Relaxed crystal structures

CrMnSb2 (Pmma), relaxed in PBE:
{"group": "Pmma", "cell": {"a": 5.502, "b": 4.104, "c": 7.163}, "sites": [["Cr", "2a", 0, 0, 0], ["Mn", "2d", 0, 0.5, 0.5], ["Sb", "2e", 0.25, 0, 0.3329], ["Sb", "2f", 0.25, 0.5, 0.831]]}
